Relaxed structures: Cd3SbBr2Cl

In Cd3SbBr2Cl, every Sb atom was replaced by P, As or Bi. Each began in the structure of Cd3SbBr2Cl, and the atoms and the lattice relaxed within its symmetry.

Cd3SbBr2Cl (Pm), relaxed in PBEsol:
{"group": "Pm", "cell": {"a": 7.381, "b": 4.674, "c": 7.521, "beta": 93.65}, "sites": [["Br", "1b", 0.4594, 0.5, 0.4337], ["Br", "1b", 0.8361, 0.5, 0.8726], ["Cd", "1a", 0.5364, 0, 0.2473], ["Cd", "1a", 0.9966, 0, 0.0138], ["Cd", "1b", 0.4601, 0.5, 0.794], ["Cl", "1a", 0.8715, 0, 0.3125], ["Sb", "1a", 0.3465, 0, 0.9288]]}

Cd3SbBr2Cl (Pm), relaxed in r2SCAN:
{"group": "Pm", "cell": {"a": 7.439, "b": 4.73, "c": 7.541, "beta": 94.68}, "sites": [["Br", "1b", 0.4616, 0.5, 0.4295], ["Br", "1b", 0.8324, 0.5, 0.8788], ["Cd", "1a", 0.5409, 0, 0.2444], ["Cd", "1a", 0.9988, 0, 0.0166], ["Cd", "1b", 0.4525, 0.5, 0.7916], ["Cl", "1a", 0.8762, 0, 0.3166], ["Sb", "1a", 0.344, 0, 0.9252]]}

Cd3PBr2Cl (Pm), relaxed in r2SCAN:
{"group": "Pm", "cell": {"a": 7.073, "b": 4.403, "c": 7.389, "beta": 90.32}, "sites": [["Br", "1b", 0.4064, 0.5, 0.4464], ["Br", "1b", 0.8611, 0.5, 0.835], ["Cd", "1a", 0.0255, 0, 0.0031], ["Cd", "1a", 0.5188, 0, 0.2466], ["Cd", "1b", 0.4583, 0.5, 0.8198], ["Cl", "1a", 0.8679, 0, 0.3068], ["P", "1a", 0.3685, 0, 0.9449]]}

Cd3AsBr2Cl (Pm), relaxed in r2SCAN:
{"group": "Pm", "cell": {"a": 7.184, "b": 4.506, "c": 7.451, "beta": 91.6}, "sites": [["As", "1a", 0.3615, 0, 0.9392], ["Br", "1b", 0.4222, 0.5, 0.4402], ["Br", "1b", 0.8528, 0.5, 0.8483], ["Cd", "1a", 0.0166, 0, 0.0083], ["Cd", "1a", 0.5254, 0, 0.2461], ["Cd", "1b", 0.458, 0.5, 0.8105], ["Cl", "1a", 0.87, 0, 0.31]]}

Cd3AsBr2Cl (Pm), held on the lattice of Cd3SbBr2Cl, relaxed in PBEsol:
{"group": "Pm", "cell": {"a": 7.379, "b": 4.676, "c": 7.517, "beta": 93.8}, "sites": [["As", "1a", 0.3519, 0, 0.934], ["Br", "1b", 0.4608, 0.5, 0.4432], ["Br", "1b", 0.8392, 0.5, 0.8711], ["Cd", "1a", 0.015, 0, 0.0035], ["Cd", "1a", 0.5248, 0, 0.2418], ["Cd", "1b", 0.4508, 0.5, 0.8179], ["Cl", "1a", 0.8641, 0, 0.2911]]}

Cd3AsBr2Cl (Pm), held on the lattice of Cd3SbBr2Cl, relaxed in r2SCAN:
{"group": "Pm", "cell": {"a": 7.436, "b": 4.734, "c": 7.528, "beta": 95.01}, "sites": [["As", "1a", 0.3499, 0, 0.9307], ["Br", "1b", 0.4599, 0.5, 0.4389], ["Br", "1b", 0.8367, 0.5, 0.8755], ["Cd", "1a", 0.0172, 0, 0.0061], ["Cd", "1a", 0.5296, 0, 0.2398], ["Cd", "1b", 0.4437, 0.5, 0.8162], ["Cl", "1a", 0.8694, 0, 0.2953]]}
